Relaxed surfaces of BiS2 (C2/m)

Miller indices refer to the conventional cell with roughly a = 15.9 Å, b = 4.0 Å, c = 11.4 Å, beta = 127.7°. A slab's termination, or an adsorbate's site, needn't be the most stable one. Unless it was free, the lattice is the bulk crystal's, which may come from another functional.

A (001) slab (8 Bi and 16 S atoms), relaxed in r2SCAN+rVV10 with the first 12 atoms held:
24
Lattice="4.0218 0 0 -2.0109 7.9186 0 0 0 30.8356" pbc="T T F"
S 0 6.963 11.83
Bi 0 1 12.145
S 2.011 4.451 12.881
S 2.011 2.491 13.507
Bi 0 5.942 14.243
S 2.011 7.897 14.558
S 0 3.361 16.278
Bi 2.011 1.513 16.769
S 2.011 6.014 17.249
S 2.011 7.87 18.187
Bi 0 4.453 18.667
S 2.011 2.604 19.158
S 1.999 4.346 7.164
Bi -0.013 2.582 7.87
S -0.005 7.154 8.101
S 1.992 0.992 9.227
Bi 2.001 5.615 9.458
S -0.012 3.733 10.123
S 2.032 6.214 20.913
Bi 2.032 0.231 21.516
S 0.006 3.586 21.859
S 0.028 1.755 22.838
Bi 2.026 5.113 23.201
S 0.017 6.939 23.818

A (31-2) slab (16 Bi and 32 S atoms), relaxed in r2SCAN+rVV10:
48
Lattice="9.3199 0 0 -0.4719 9.9436 0 0 0 25.5747" pbc="T T F"
S 6.203 0.059 7.14
S 3.213 1.867 7.555
S 6.602 6.848 7.707
Bi 6.133 2.537 7.936
S 3.963 5.06 7.882
Bi 1.657 4.018 8.142
S 0.984 6.898 8.217
Bi 3.506 7.622 8.341
Bi 7.672 9.137 8.542
S 2.389 0.294 8.588
S 7.492 5.354 8.84
S 8.538 2.079 9.036
S 5.317 2.402 10.398
S 5.983 9.123 10.622
S 2.215 4.144 10.734
Bi 5.648 5.212 10.848
Bi 0.555 6.631 10.852
S 3.13 7.434 10.938
Bi 3.009 0.331 11.244
S 0.14 9.275 11.379
Bi 7.681 1.811 11.515
S 1.43 2.57 11.795
S 6.686 7.629 11.878
S 7.771 4.424 12.162
S 4.398 4.823 13.413
S 5.484 1.618 13.697
S 1.42 6.677 13.78
Bi 4.488 7.436 14.06
S 2.238 9.915 14.195
Bi -0.16 8.916 14.331
S 9.039 1.813 14.637
Bi 2.295 2.615 14.723
Bi 6.521 4.035 14.727
S 0.635 5.103 14.841
S 6.187 0.124 14.953
S 6.852 6.845 15.176
S 3.632 7.168 16.539
S 4.678 3.893 16.735
Bi 4.498 0.11 17.033
S 0.46 8.953 16.986
Bi 8.663 1.624 17.234
S 1.866 2.349 17.357
Bi 1.192 5.229 17.433
Bi 6.037 6.71 17.638
S 8.206 4.187 17.692
S 5.567 2.399 17.868
S 8.957 7.38 18.02
S 5.966 9.188 18.435

A (311) slab (20 Bi and 40 S atoms), relaxed in r2SCAN+rVV10 with the first 24 atoms held:
60
Lattice="9.9548 0 0 3.0849 11.6925 0 0 0 27.3947" pbc="T T F"
S 9.398 2.393 11.627
Bi 5.434 1.512 11.713
Bi 5.743 9.911 11.676
S 3.054 10.594 11.737
S 8.204 8.399 12.069
S 2.66 1.531 12.233
S 2.184 5.014 12.181
S 9.68 9.838 12.345
Bi 9.365 5.033 12.702
S 4.875 7.643 12.678
Bi 12.141 8.327 12.738
S 5.401 4.152 12.787
S 6.961 4.42 14.103
Bi 0.221 0.245 14.152
S 7.487 0.928 14.212
Bi 2.997 3.539 14.188
S 5.766 10.426 14.545
S 10.178 3.558 14.709
S 9.702 7.04 14.657
S 4.158 0.172 14.821
Bi 6.928 7.059 15.177
S 12.392 9.67 15.153
Bi 9.704 10.353 15.214
S 2.964 6.178 15.263
S 6.981 0.896 7.032
S 0.325 0.793 7.77
Bi 4.546 0.979 7.885
Bi 11.268 11.562 9.006
S 1.822 0.439 9.159
S 5.501 8.612 9.295
Bi 8.288 7.768 9.502
S 4.625 2.99 9.59
S 10.552 6.35 9.808
S 8.219 11.165 9.817
S 11.98 7.859 9.951
Bi 1.838 2.893 10.211
S 7.258 5.588 10.189
S 7.849 2.211 10.27
Bi 4.723 6.405 10.359
S 4.481 6.409 16.63
S 5.091 2.953 16.736
Bi 10.561 5.606 16.741
Bi 7.878 2.158 16.83
S 0.267 0.594 17.094
S 7.237 9.118 17.118
S 7.685 5.611 17.228
S 1.606 2.162 17.352
Bi 4.266 0.644 17.671
S 10.583 8.149 17.682
S 9.915 11.624 17.694
Bi 4.221 8.771 17.886
Bi 7.893 7.545 18.987
Bi 5.165 4.102 19.105
S 2.636 4.942 19.203
S 11.961 8.315 19.202
S 7.922 2.718 19.519
S 9.294 4.279 19.659
S 5.396 7.543 19.804
Bi 1.564 2.799 19.893
S 4.359 1.873 20.121

A (20-3) slab (24 Bi and 48 S atoms), relaxed in r2SCAN+rVV10 with the first 26 atoms held:
72
Lattice="8.0436 0 0 -2.0109 19.0936 0 0 0 25.7171" pbc="T T F"
S 2.011 12.022 10.982
S 6.033 12.022 10.982
S 2.011 14.045 11.36
S 6.033 14.045 11.36
S 0 16.755 11.625
S 4.022 16.755 11.625
S 0 6.378 12.194
S 4.022 6.378 12.194
S 0 2.471 12.26
S 4.022 2.471 12.26
Bi 2.011 4.331 12.703
Bi 6.033 4.331 12.703
Bi 2.011 18.327 12.829
Bi 6.033 18.327 12.829
Bi 0 14.713 13.266
Bi 4.022 14.713 13.266
Bi 2.011 9.615 13.391
Bi 6.033 9.615 13.391
S 0 11.475 13.835
S 4.022 11.475 13.835
S 0 7.568 13.9
S 4.022 7.568 13.9
S 2.011 16.285 14.47
S 6.033 16.285 14.47
S 0 18.995 14.735
S 4.022 18.995 14.735
S 0.057 4.88 7.273
S -0.004 6.811 7.63
S 6.038 9.849 7.775
S 2.006 9.871 7.751
S 4.019 6.744 7.862
S 0.138 14.897 8.032
S 4.165 14.836 8.085
S 3.998 18.404 8.433
S 0.039 18.422 8.453
Bi 0.002 11.223 9.031
Bi 4.023 11.287 9.008
Bi 2.268 16.201 9.137
Bi 6.286 16.201 9.122
Bi 2.144 7.748 9.301
Bi 5.889 7.718 9.329
Bi 4.021 2.488 9.695
Bi 0.005 2.766 9.655
S 5.962 0.527 10.092
S 1.981 0.561 10.092
S 2.006 4.492 10.087
S 6.009 4.481 10.09
S 4.014 9.347 10.729
S 0.006 9.358 10.763
S 1.881 1.912 15.09
S 6.131 1.917 15.09
S 4.005 4.517 15.332
S -0.009 4.574 15.503
S 2.037 13.407 15.912
S 6.037 9.513 16.048
S 6.073 13.498 16.04
S 2.04 9.509 16.056
Bi -0.013 11.371 16.388
Bi 4.002 11.42 16.38
Bi 1.799 5.938 16.888
Bi 6.228 5.947 16.878
Bi 3.715 16.785 16.929
Bi -0.242 16.859 16.937
Bi 4.008 2.593 16.996
Bi -0.019 2.274 17.129
S 1.972 14.651 17.566
S 5.99 14.739 17.702
S 5.913 18.395 17.852
S 1.862 18.104 18.092
S 2.035 3.831 18.391
S 5.981 3.837 18.383
S -0.014 6.985 18.367

A (20-3) slab (24 Bi and 48 S atoms), relaxed in r2SCAN+rVV10 with the first 26 atoms held:
72
Lattice="8.0436 0 0 -2.0109 19.0936 0 0 0 25.7171" pbc="T T F"
S 2.011 12.022 10.982
S 6.033 12.022 10.982
S 2.011 14.045 11.36
S 6.033 14.045 11.36
S 0 16.755 11.625
S 4.022 16.755 11.625
S 0 6.378 12.194
S 4.022 6.378 12.194
S 0 2.471 12.26
S 4.022 2.471 12.26
Bi 2.011 4.331 12.703
Bi 6.033 4.331 12.703
Bi 2.011 18.327 12.829
Bi 6.033 18.327 12.829
Bi 0 14.713 13.266
Bi 4.022 14.713 13.266
Bi 2.011 9.615 13.391
Bi 6.033 9.615 13.391
S 0 11.475 13.835
S 4.022 11.475 13.835
S 0 7.568 13.9
S 4.022 7.568 13.9
S 2.011 16.285 14.47
S 6.033 16.285 14.47
S 0 18.995 14.735
S 4.022 18.995 14.735
S -0.001 4.8 7.262
S -0.004 6.735 7.627
S 4.019 6.729 7.841
S 2 9.846 7.756
S 6.041 9.845 7.758
S 0.058 14.886 8.045
S 4.084 14.846 8.078
S 3.988 18.381 8.448
S 0.043 18.388 8.467
Bi 0 11.199 9.044
Bi 4.021 11.26 9.011
Bi 2.117 16.196 9.147
Bi 6.139 16.186 9.129
Bi 2.139 7.706 9.291
Bi 5.896 7.705 9.294
Bi 0 2.775 9.645
Bi 4.02 2.491 9.694
S 5.998 0.539 10.077
S 2.006 0.556 10.084
S 2.013 4.49 10.092
S 6.015 4.486 10.093
S 4.02 9.321 10.721
S -0.001 9.341 10.778
S 1.899 1.913 15.101
S 6.133 1.915 15.094
S 4.018 4.521 15.346
S -0.004 4.582 15.514
S 2.036 13.412 15.926
S 6.071 13.486 16.032
S 2.04 9.506 16.06
S 6.037 9.511 16.055
Bi -0.011 11.365 16.388
Bi 4.006 11.413 16.381
Bi 1.811 5.946 16.896
Bi 6.232 5.949 16.902
Bi 3.696 16.798 16.923
Bi -0.263 16.877 16.929
Bi 4.013 2.591 17.002
Bi -0.014 2.293 17.132
S 1.968 14.655 17.578
S 5.988 14.725 17.689
S 5.899 18.391 17.866
S 1.849 18.134 18.071
S 2.04 3.835 18.397
S 5.996 3.833 18.399
S 0 6.993 18.377
